Relaxed structures from a DFT study of these cases:
- tricarbonyl(cycloheptatriene)molybdenum adsorbed on a full inhibitor layer of acetic acid (bound by AcOH → C2H3O2* + ½ H2; 5.6 per nm²) on bare TiN(100)
- the reaction Mo(cht)(CO)3 → C10H7MoO3* + H* (by C-H scission, on the surface's metal atoms; Mo(cht)(CO)3 = tricarbonyl(cycloheptatriene)molybdenum) at a full inhibitor layer of acetic acid (bound by AcOH → C2H3O2* + ½ H2; 5.6 per nm²) on bare TiN(100)
- the reaction [C2H3O2]* + Mo(cht)(CO)3 → [C2H3O2]Mo(cht)(CO)2* + CO (Mo(cht)(CO)3 = tricarbonyl(cycloheptatriene)molybdenum) at a full inhibitor layer of acetic acid (bound by AcOH → C2H3O2* + ½ H2; 5.6 per nm²) on bare TiN(100)
- tricarbonyl(cycloheptatriene)molybdenum adsorbed on a full inhibitor layer of acetic acid (bound by AcOH → C2H3O2* + ½ H2; 5.6 per nm²), less one molecule per cell, on bare TiN(100)
- the reaction Mo(cht)(CO)3 → Mo(cht)(CO)2* + CO* (Mo(cht)(CO)3 = tricarbonyl(cycloheptatriene)molybdenum) at a full inhibitor layer of acetic acid (bound by AcOH → C2H3O2* + ½ H2; 5.6 per nm²), less one molecule per cell, on bare TiN(100)
- the reaction Mo(cht)(CO)3 → C10H7MoO3* + H* (by C-H scission, on the surface's metal atoms; Mo(cht)(CO)3 = tricarbonyl(cycloheptatriene)molybdenum) at a full inhibitor layer of acetic acid (bound by AcOH → C2H3O2* + ½ H2; 5.6 per nm²), less one molecule per cell, on bare TiN(100)
- the reaction [C2H3O2]* + Mo(cht)(CO)3 → [C2H3O2]Mo(cht)(CO)2* + CO (Mo(cht)(CO)3 = tricarbonyl(cycloheptatriene)molybdenum) at a full inhibitor layer of acetic acid (bound by AcOH → C2H3O2* + ½ H2; 5.6 per nm²), less one molecule per cell, on bare TiN(100)

They can include metastable forms and reference structures, such as a clean host or a free molecule. Learned potentials proposed many of the starting structures, and made any amorphous part.

A slab (C30H38MoN80O23Ti80), relaxed in r2SCAN+rVV10 with the first 80 atoms held:
252
Lattice="13.3585 0 0 0 13.3585 0 0 0 30" pbc="T T F"
N 0 0 6
N 6.679 0 6
Ti 4.676 0.668 6
Ti 11.355 0.668 6
N 2.672 1.336 6
N 9.351 1.336 6
Ti 0.668 2.004 6
Ti 7.347 2.004 6
N 5.343 2.672 6
N 12.023 2.672 6
Ti 3.34 3.34 6
Ti 10.019 3.34 6
N 1.336 4.008 6
N 8.015 4.008 6
Ti 6.011 4.676 6
Ti 12.691 4.676 6
N 4.008 5.343 6
N 10.687 5.343 6
Ti 2.004 6.011 6
Ti 8.683 6.011 6
N 0 6.679 6
N 6.679 6.679 6
Ti 4.676 7.347 6
Ti 11.355 7.347 6
N 2.672 8.015 6
N 9.351 8.015 6
Ti 0.668 8.683 6
Ti 7.347 8.683 6
N 5.343 9.351 6
N 12.023 9.351 6
Ti 3.34 10.019 6
Ti 10.019 10.019 6
N 1.336 10.687 6
N 8.015 10.687 6
Ti 6.011 11.355 6
Ti 12.691 11.355 6
N 4.008 12.023 6
N 10.687 12.023 6
Ti 2.004 12.691 6
Ti 8.683 12.691 6
Ti 0 0 8.112
Ti 6.679 0 8.112
N 4.676 0.668 8.112
N 11.355 0.668 8.112
Ti 2.672 1.336 8.112
Ti 9.351 1.336 8.112
N 0.668 2.004 8.112
N 7.347 2.004 8.112
Ti 5.343 2.672 8.112
Ti 12.023 2.672 8.112
N 3.34 3.34 8.112
N 10.019 3.34 8.112
Ti 1.336 4.008 8.112
Ti 8.015 4.008 8.112
N 6.011 4.676 8.112
N 12.691 4.676 8.112
Ti 4.008 5.343 8.112
Ti 10.687 5.343 8.112
N 2.004 6.011 8.112
N 8.683 6.011 8.112
Ti 0 6.679 8.112
Ti 6.679 6.679 8.112
N 4.676 7.347 8.112
N 11.355 7.347 8.112
Ti 2.672 8.015 8.112
Ti 9.351 8.015 8.112
N 0.668 8.683 8.112
N 7.347 8.683 8.112
Ti 5.343 9.351 8.112
Ti 12.023 9.351 8.112
N 3.34 10.019 8.112
N 10.019 10.019 8.112
Ti 1.336 10.687 8.112
Ti 8.015 10.687 8.112
N 6.011 11.355 8.112
N 12.691 11.355 8.112
Ti 4.008 12.023 8.112
Ti 10.687 12.023 8.112
N 2.004 12.691 8.112
N 8.683 12.691 8.112
Ti 4.679 0.673 10.221
Ti 11.354 0.664 10.23
N 2.671 1.344 10.249
Ti 0.659 2.011 10.227
Ti 7.359 1.995 10.222
N 5.348 2.672 10.25
Ti 3.339 3.347 10.224
Ti 10.025 3.342 10.231
Ti 6.011 4.676 10.209
Ti 1.998 6.009 10.231
Ti 8.684 6.004 10.224
N 6.675 6.679 10.25
Ti 11.364 7.34 10.227
Ti 4.664 7.356 10.222
N 9.351 8.007 10.25
Ti 0.668 8.687 10.23
Ti 7.343 8.678 10.22
Ti 3.341 10.025 10.232
Ti 10.012 10.01 10.218
Ti 6.011 11.355 10.216
Ti 12.69 11.355 10.216
Ti 2.011 12.699 10.219
Ti 8.682 12.685 10.232
N 0.002 0.001 10.252
N 9.356 1.332 10.26
N 12.02 2.673 10.266
N 1.333 4.008 10.266
N 8.017 4.003 10.252
Ti 12.691 4.676 10.255
N 4.006 5.348 10.253
N 10.69 5.343 10.267
N 0.003 6.678 10.267
N 2.667 8.019 10.259
N 12.021 9.35 10.253
N 5.341 9.353 10.255
N 1.339 10.692 10.255
N 8.013 10.683 10.253
N 4.009 12.026 10.253
N 10.683 12.017 10.255
N 6.681 13.357 10.255
N 6.012 4.676 12.239
N 6.011 11.355 12.246
N 12.69 11.355 12.247
N 11.367 0.63 12.291
N 4.67 0.703 12.282
N 0.647 1.991 12.291
N 7.365 1.973 12.289
N 3.372 3.357 12.296
N 10.007 3.36 12.302
N 2.017 5.99 12.302
N 8.651 5.993 12.293
N 4.658 7.378 12.289
N 11.376 7.359 12.293
N 7.352 8.648 12.281
N 0.655 8.721 12.293
N 9.989 9.995 12.281
N 2.032 12.714 12.282
Ti 9.354 1.319 12.374
Ti 2.683 1.353 12.352
Ti 5.356 2.681 12.355
Ti 12.01 2.678 12.385
Ti 1.339 3.995 12.389
Ti 8.014 4.002 12.358
N 12.691 4.676 12.401
Ti 4.009 5.349 12.359
Ti 10.685 5.356 12.39
Ti 0.014 6.673 12.386
Ti 6.666 6.671 12.355
Ti 2.669 8.032 12.372
Ti 9.341 7.998 12.353
Ti 5.34 9.358 12.368
Ti 12.023 9.356 12.36
N 3.343 10.033 12.358
Ti 1.34 10.709 12.363
Ti 8.009 10.672 12.363
Ti 4.013 12.037 12.362
Ti 10.682 12.001 12.364
N 8.68 12.677 12.357
Ti -0.001 13.353 12.357
Ti 6.683 13.352 12.366
O 9.705 1.411 14.383
O 2.573 1.648 14.372
O 11.728 2.392 14.407
O 5.694 2.811 14.383
O 1.55 3.652 14.407
O 7.708 3.809 14.376
O 4.316 5.544 14.374
O 10.455 5.686 14.411
O 6.331 6.541 14.383
O 0.303 6.954 14.411
O 9.432 7.689 14.368
O 2.32 7.947 14.382
O 5.692 9.487 14.382
O 11.815 9.642 14.373
O 7.72 10.455 14.378
O 1.213 11.067 14.391
O 10.794 11.642 14.39
O 4.301 12.257 14.379
O 0.193 13.069 14.375
O 6.33 13.225 14.383
C 10.796 1.724 14.942
C 1.226 7.642 14.94
C 2.095 2.658 14.966
C 6.739 3.238 14.953
C 5.284 6.116 14.953
C 9.864 6.66 14.964
C 6.735 9.912 14.956
C 11.193 10.582 14.953
C 0.794 12.117 14.955
C 5.283 12.807 14.955
H 0.662 9.25 16.113
H 11.093 0.11 16.223
C 11.006 1.194 16.329
C 0.977 8.219 16.298
C 6.858 3.015 16.433
H 13.157 5.507 16.416
C 5.162 6.34 16.432
C 9.672 6.594 16.446
C 6.817 9.736 16.444
C 10.888 10.391 16.408
C 1.062 12.281 16.422
C 5.188 13.009 16.44
C 2.163 2.666 16.464
H 10.11 9.625 16.468
H 1.949 12.916 16.503
H 4.835 0.672 16.601
H 7.309 2.027 16.568
H 4.729 7.336 16.566
H 7.137 8.708 16.632
H 9.309 5.605 16.725
H 11.911 1.593 16.777
H 2.812 1.875 16.829
H 1.151 2.516 16.85
H 2.504 3.64 16.812
H 11.293 4.175 16.834
H 8.98 7.359 16.789
H 0.175 7.706 16.819
H 5.878 3.013 16.907
H 7.51 3.759 16.887
H 4.492 5.608 16.88
H 6.139 6.324 16.913
H 10.636 6.74 16.94
H 1.892 8.255 16.888
H 5.835 9.866 16.898
H 11.757 10.01 16.943
H 7.546 10.416 16.879
H 1.272 11.328 16.901
H 10.519 11.306 16.863
H 4.477 12.315 16.882
H 0.234 12.795 16.91
H 6.17 12.916 16.903
H 10.134 1.394 16.952
C 13.158 4.985 17.369
C 12.044 4.176 17.618
H 1.486 6.133 17.986
C 0.88 5.278 18.266
C 11.723 3.455 18.816
H 10.689 3.136 18.893
O 12.43 8.747 19.152
H 1.099 2.538 19.251
C 12.408 7.594 19.253
C 1.147 4.688 19.486
Mo 12.256 5.643 19.471
C 10.333 6.028 19.638
O 9.211 6.293 19.717
C 0.679 3.316 19.903
C 12.529 3.256 19.919
H 1.929 5.146 20.082
H 12.058 2.813 20.789
H 1.044 3.114 20.909
C 12.483 5.894 21.421
O 12.658 5.993 22.555

A slab (C30H38MoN80O23Ti80), relaxed in r2SCAN+rVV10 with the first 80 atoms held:
252
Lattice="13.3585 0 0 0 13.3585 0 0 0 30" pbc="T T F"
N 0 0 6
N 6.679 0 6
Ti 4.676 0.668 6
Ti 11.355 0.668 6
N 2.672 1.336 6
N 9.351 1.336 6
Ti 0.668 2.004 6
Ti 7.347 2.004 6
N 5.343 2.672 6
N 12.023 2.672 6
Ti 3.34 3.34 6
Ti 10.019 3.34 6
N 1.336 4.008 6
N 8.015 4.008 6
Ti 6.011 4.676 6
Ti 12.691 4.676 6
N 4.008 5.343 6
N 10.687 5.343 6
Ti 2.004 6.011 6
Ti 8.683 6.011 6
N 0 6.679 6
N 6.679 6.679 6
Ti 4.676 7.347 6
Ti 11.355 7.347 6
N 2.672 8.015 6
N 9.351 8.015 6
Ti 0.668 8.683 6
Ti 7.347 8.683 6
N 5.343 9.351 6
N 12.023 9.351 6
Ti 3.34 10.019 6
Ti 10.019 10.019 6
N 1.336 10.687 6
N 8.015 10.687 6
Ti 6.011 11.355 6
Ti 12.691 11.355 6
N 4.008 12.023 6
N 10.687 12.023 6
Ti 2.004 12.691 6
Ti 8.683 12.691 6
Ti 0 0 8.112
Ti 6.679 0 8.112
N 4.676 0.668 8.112
N 11.355 0.668 8.112
Ti 2.672 1.336 8.112
Ti 9.351 1.336 8.112
N 0.668 2.004 8.112
N 7.347 2.004 8.112
Ti 5.343 2.672 8.112
Ti 12.023 2.672 8.112
N 3.34 3.34 8.112
N 10.019 3.34 8.112
Ti 1.336 4.008 8.112
Ti 8.015 4.008 8.112
N 6.011 4.676 8.112
N 12.691 4.676 8.112
Ti 4.008 5.343 8.112
Ti 10.687 5.343 8.112
N 2.004 6.011 8.112
N 8.683 6.011 8.112
Ti 0 6.679 8.112
Ti 6.679 6.679 8.112
N 4.676 7.347 8.112
N 11.355 7.347 8.112
Ti 2.672 8.015 8.112
Ti 9.351 8.015 8.112
N 0.668 8.683 8.112
N 7.347 8.683 8.112
Ti 5.343 9.351 8.112
Ti 12.023 9.351 8.112
N 3.34 10.019 8.112
N 10.019 10.019 8.112
Ti 1.336 10.687 8.112
Ti 8.015 10.687 8.112
N 6.011 11.355 8.112
N 12.691 11.355 8.112
Ti 4.008 12.023 8.112
Ti 10.687 12.023 8.112
N 2.004 12.691 8.112
N 8.683 12.691 8.112
Ti 4.68 0.674 10.221
Ti 11.354 0.664 10.23
N 2.672 1.344 10.249
Ti 0.659 2.011 10.227
Ti 7.36 1.995 10.222
N 5.348 2.672 10.25
Ti 3.339 3.348 10.224
Ti 10.025 3.342 10.232
Ti 6.011 4.676 10.209
Ti 1.998 6.009 10.232
Ti 8.684 6.004 10.223
N 6.675 6.679 10.249
Ti 11.364 7.34 10.227
Ti 4.663 7.356 10.222
N 9.352 8.007 10.248
Ti 0.668 8.686 10.23
Ti 7.343 8.678 10.219
Ti 3.34 10.025 10.231
Ti 10.012 10.011 10.218
Ti 6.012 11.355 10.216
Ti 12.69 11.355 10.216
Ti 2.011 12.699 10.218
Ti 8.682 12.685 10.232
N 0.002 0.002 10.252
N 9.356 1.332 10.261
N 12.02 2.673 10.267
N 1.333 4.008 10.266
N 8.017 4.003 10.252
Ti 12.691 4.676 10.255
N 4.006 5.348 10.253
N 10.69 5.343 10.267
N 0.003 6.678 10.267
N 2.667 8.019 10.259
N 12.021 9.35 10.253
N 5.341 9.353 10.254
N 1.339 10.692 10.254
N 8.013 10.684 10.253
N 4.01 12.026 10.253
N 10.683 12.018 10.255
N 6.681 13.357 10.255
N 6.012 4.676 12.239
N 6.011 11.355 12.246
N 12.691 11.355 12.247
N 11.367 0.63 12.291
N 4.67 0.704 12.282
N 0.648 1.991 12.291
N 7.366 1.974 12.29
N 3.372 3.358 12.296
N 10.007 3.361 12.304
N 2.017 5.99 12.303
N 8.651 5.994 12.292
N 4.658 7.378 12.288
N 11.376 7.359 12.292
Ti 9.341 8 12.35
N 7.352 8.649 12.28
N 0.656 8.721 12.292
N 9.989 9.995 12.28
N 2.033 12.714 12.281
Ti 9.355 1.319 12.377
Ti 2.684 1.353 12.352
Ti 5.357 2.682 12.355
Ti 12.01 2.678 12.386
Ti 1.34 3.996 12.39
Ti 8.015 4.002 12.358
N 12.691 4.676 12.402
Ti 4.009 5.349 12.36
Ti 10.685 5.357 12.392
Ti 0.014 6.673 12.387
Ti 6.667 6.671 12.354
Ti 2.669 8.033 12.372
Ti 5.34 9.357 12.365
Ti 12.025 9.356 12.358
N 3.342 10.033 12.357
Ti 1.341 10.71 12.362
Ti 8.008 10.671 12.362
Ti 4.013 12.036 12.362
Ti 10.683 12.001 12.365
N 8.68 12.677 12.358
Ti 0.002 13.353 12.356
Ti 6.683 13.352 12.368
O 9.71 1.408 14.385
O 2.569 1.645 14.369
O 11.733 2.388 14.408
O 5.693 2.818 14.384
O 1.543 3.648 14.409
O 7.708 3.815 14.375
O 4.316 5.55 14.376
O 10.446 5.691 14.415
O 6.331 6.547 14.382
O 0.304 6.957 14.412
O 9.425 7.695 14.362
O 2.321 7.95 14.382
O 5.683 9.493 14.38
O 11.808 9.632 14.373
O 7.711 10.461 14.379
O 1.202 11.058 14.386
O 10.787 11.632 14.392
O 4.296 12.262 14.377
O 0.189 13.063 14.377
O 6.322 13.233 14.384
C 10.806 1.713 14.942
C 1.23 7.639 14.943
C 11.161 10.558 14.946
C 2.076 2.646 14.965
C 6.735 3.253 14.954
C 5.28 6.131 14.952
C 9.847 6.664 14.961
C 6.716 9.938 14.958
C 0.753 12.091 14.959
C 5.264 12.837 14.952
H 11.152 0.083 16.187
H 0.716 9.241 16.16
C 11.03 1.161 16.318
C 0.996 8.196 16.314
H 9.869 9.708 16.342
C 6.844 3.057 16.439
H 13.107 5.49 16.407
C 5.149 6.381 16.426
C 9.626 6.598 16.44
C 10.77 10.328 16.375
C 5.137 13.102 16.423
H 4.815 0.783 16.527
C 2.116 2.637 16.465
H 4.72 7.382 16.537
C 6.768 9.818 16.453
C 0.868 12.156 16.455
H 7.305 2.077 16.596
H 9.274 5.604 16.715
H 7.109 8.807 16.691
H 11.922 1.576 16.776
H 2.666 1.776 16.835
H 1.088 2.611 16.833
H 2.562 3.565 16.823
H 11.211 4.198 16.806
H 8.915 7.353 16.763
H 0.18 7.691 16.823
H 1.736 11.592 16.791
H 0.921 13.192 16.784
H 10.151 1.319 16.944
H 5.861 3.053 16.906
H 7.485 3.817 16.884
H 4.473 5.661 16.882
H 6.123 6.371 16.914
H 1.912 8.187 16.904
H 11.537 9.772 16.911
H 5.773 9.941 16.879
H 7.469 10.533 16.878
H 10.528 11.26 16.881
H 13.334 11.704 16.898
H 4.39 12.454 16.874
H 6.101 12.999 16.918
H 10.577 6.764 16.953
C 13.089 4.964 17.357
C 11.955 4.18 17.595
H 1.438 6.071 17.992
C 0.812 5.228 18.263
C 11.608 3.462 18.789
H 10.566 3.167 18.857
H 0.956 2.477 19.227
O 12.451 8.735 19.163
C 12.4 7.582 19.255
C 1.058 4.624 19.481
Mo 12.193 5.635 19.459
C 10.282 6.074 19.616
O 9.167 6.373 19.692
C 12.403 3.239 19.895
C 0.554 3.26 19.884
H 1.846 5.059 20.085
H 11.918 2.803 20.76
H 0.911 3.04 20.89
C 12.408 5.864 21.412
O 12.575 5.949 22.548

A slab (C30H38MoN80O23Ti80), relaxed in r2SCAN+rVV10 with the first 80 atoms held:
252
Lattice="13.3585 0 0 0 13.3585 0 0 0 30" pbc="T T F"
N 0 0 6
N 6.679 0 6
Ti 4.676 0.668 6
Ti 11.355 0.668 6
N 2.672 1.336 6
N 9.351 1.336 6
Ti 0.668 2.004 6
Ti 7.347 2.004 6
N 5.343 2.672 6
N 12.023 2.672 6
Ti 3.34 3.34 6
Ti 10.019 3.34 6
N 1.336 4.008 6
N 8.015 4.008 6
Ti 6.011 4.676 6
Ti 12.691 4.676 6
N 4.008 5.343 6
N 10.687 5.343 6
Ti 2.004 6.011 6
Ti 8.683 6.011 6
N 0 6.679 6
N 6.679 6.679 6
Ti 4.676 7.347 6
Ti 11.355 7.347 6
N 2.672 8.015 6
N 9.351 8.015 6
Ti 0.668 8.683 6
Ti 7.347 8.683 6
N 5.343 9.351 6
N 12.023 9.351 6
Ti 3.34 10.019 6
Ti 10.019 10.019 6
N 1.336 10.687 6
N 8.015 10.687 6
Ti 6.011 11.355 6
Ti 12.691 11.355 6
N 4.008 12.023 6
N 10.687 12.023 6
Ti 2.004 12.691 6
Ti 8.683 12.691 6
Ti 0 0 8.112
Ti 6.679 0 8.112
N 4.676 0.668 8.112
N 11.355 0.668 8.112
Ti 2.672 1.336 8.112
Ti 9.351 1.336 8.112
N 0.668 2.004 8.112
N 7.347 2.004 8.112
Ti 5.343 2.672 8.112
Ti 12.023 2.672 8.112
N 3.34 3.34 8.112
N 10.019 3.34 8.112
Ti 1.336 4.008 8.112
Ti 8.015 4.008 8.112
N 6.011 4.676 8.112
N 12.691 4.676 8.112
Ti 4.008 5.343 8.112
Ti 10.687 5.343 8.112
N 2.004 6.011 8.112
N 8.683 6.011 8.112
Ti 0 6.679 8.112
Ti 6.679 6.679 8.112
N 4.676 7.347 8.112
N 11.355 7.347 8.112
Ti 2.672 8.015 8.112
Ti 9.351 8.015 8.112
N 0.668 8.683 8.112
N 7.347 8.683 8.112
Ti 5.343 9.351 8.112
Ti 12.023 9.351 8.112
N 3.34 10.019 8.112
N 10.019 10.019 8.112
Ti 1.336 10.687 8.112
Ti 8.015 10.687 8.112
N 6.011 11.355 8.112
N 12.691 11.355 8.112
Ti 4.008 12.023 8.112
Ti 10.687 12.023 8.112
N 2.004 12.691 8.112
N 8.683 12.691 8.112
Ti 4.677 0.673 10.224
Ti 11.354 0.663 10.229
Ti 0.66 2.007 10.227
Ti 7.358 1.993 10.222
N 5.348 2.671 10.249
Ti 3.339 3.345 10.222
Ti 10.023 3.339 10.229
Ti 6.012 4.675 10.207
Ti 12.69 4.676 10.244
N 4.006 5.349 10.25
Ti 1.998 6.012 10.228
Ti 8.684 6.005 10.222
N 6.675 6.679 10.249
Ti 11.362 7.343 10.226
Ti 4.665 7.358 10.222
Ti 0.668 8.688 10.228
Ti 7.346 8.679 10.223
Ti 3.34 10.025 10.234
Ti 10.012 10.01 10.221
Ti 6.012 11.355 10.218
Ti 12.691 11.355 10.218
Ti 2.011 12.7 10.221
Ti 8.683 12.685 10.235
N 0.002 0 10.255
N 2.671 1.344 10.254
N 9.356 1.331 10.261
N 12.02 2.671 10.262
N 1.334 4.008 10.261
N 8.017 4.002 10.252
N 10.689 5.343 10.262
N 0.002 6.68 10.263
N 2.667 8.02 10.259
N 9.352 8.007 10.255
N 5.342 9.353 10.257
N 12.021 9.351 10.254
N 1.339 10.692 10.256
N 8.014 10.684 10.255
N 4.009 12.026 10.255
N 10.684 12.017 10.256
N 6.681 13.356 10.257
N 6.012 4.675 12.235
N 6.011 11.355 12.248
N 12.691 11.355 12.248
N 11.367 0.633 12.3
N 4.669 0.705 12.286
N 0.645 1.992 12.297
N 7.364 1.974 12.289
N 3.371 3.359 12.293
N 10.005 3.36 12.294
N 2.017 5.992 12.292
N 8.651 5.992 12.292
N 4.659 7.378 12.285
N 11.377 7.358 12.295
N 7.355 8.646 12.285
N 0.656 8.719 12.297
N 9.989 9.994 12.284
N 2.034 12.716 12.284
Ti 9.36 1.317 12.378
Ti 2.679 1.36 12.362
Ti 5.356 2.68 12.351
Ti 12.015 2.669 12.38
Ti 1.334 4.002 12.376
Ti 8.011 4.001 12.356
N 12.691 4.676 12.375
Ti 4.01 5.346 12.35
Ti 10.687 5.35 12.38
Ti 0.009 6.681 12.382
Ti 6.67 6.669 12.351
Ti 2.663 8.034 12.374
Ti 9.343 7.993 12.366
Ti 5.34 9.357 12.371
Ti 12.022 9.358 12.362
N 3.342 10.031 12.365
Ti 1.342 10.703 12.368
Ti 8.011 10.671 12.367
Ti 4.012 12.039 12.366
Ti 10.681 12.006 12.368
N 8.681 12.679 12.366
Ti 0.001 13.351 12.364
Ti 6.683 13.353 12.369
O 9.68 1.495 14.394
O 2.566 1.688 14.394
O 11.694 2.496 14.388
O 5.685 2.819 14.382
O 1.547 3.694 14.39
O 7.698 3.82 14.378
O 4.311 5.55 14.364
O 10.472 5.659 14.39
O 6.324 6.551 14.373
O 0.326 6.871 14.386
O 9.459 7.667 14.389
O 2.338 7.873 14.396
O 5.696 9.484 14.389
O 11.82 9.651 14.381
O 7.723 10.453 14.379
O 1.215 11.048 14.38
O 10.807 11.657 14.381
O 4.299 12.261 14.381
O 0.208 13.056 14.38
O 6.327 13.229 14.388
C 5.252 6.177 14.931
C 10.681 2.012 14.97
C 2.111 2.721 14.965
C 6.726 3.253 14.952
C 9.915 6.636 14.967
C 1.322 7.389 14.969
C 6.743 9.905 14.962
C 11.231 10.613 14.953
C 0.794 12.092 14.953
C 5.277 12.817 14.958
C 6.84 3.054 16.438
C 5.058 6.55 16.366
H 4.689 7.58 16.371
C 6.849 9.72 16.448
C 10.977 10.493 16.427
C 1.046 12.212 16.427
C 5.16 13.026 16.441
C 10.646 2.093 16.468
C 2.301 2.831 16.451
C 9.737 6.546 16.454
C 1.267 7.428 16.47
H 9.969 10.083 16.537
H 2.047 12.641 16.537
H 4.562 0.572 16.587
H 7.525 2.216 16.596
H 3.265 3.325 16.612
H 8.743 6.13 16.641
H 7.37 8.772 16.618
H 10.132 3.021 16.733
H 4.307 5.915 16.831
H 1.113 6.411 16.837
H 0.395 8.014 16.766
H 10.086 1.256 16.882
H 2.334 1.847 16.916
H 11.656 2.132 16.871
H 5.874 2.804 16.872
H 1.52 3.447 16.893
H 7.271 3.935 16.914
H 10.48 5.882 16.892
H 5.998 6.525 16.916
H 9.779 7.534 16.91
H 2.17 7.863 16.891
H 5.866 9.659 16.911
H 11.685 9.812 16.893
H 7.442 10.519 16.889
H 1.049 11.232 16.901
H 10.995 11.473 16.902
H 4.635 12.192 16.904
H 0.325 12.881 16.893
H 6.139 13.174 16.892
H 4.823 4.309 18.338
H 2.767 5.502 18.416
O 4.063 8.718 18.8
O 7.396 5.986 19.142
C 4.365 4.4 19.316
C 3.142 5.092 19.347
C 4.281 7.792 19.458
C 6.409 6.145 19.725
H 5.713 2.917 20.035
C 4.769 3.366 20.346
H 1.543 6.091 20.34
H 4.031 2.556 20.403
C 2.432 5.494 20.514
Mo 4.645 6.245 20.594
C 4.966 4.015 21.694
C 5.451 8.199 21.684
C 2.835 5.38 21.856
H 5.859 3.753 22.249
C 4.018 4.75 22.367
O 5.445 7.31 22.449
H 2.216 5.892 22.584
H 4.249 5.01 23.395
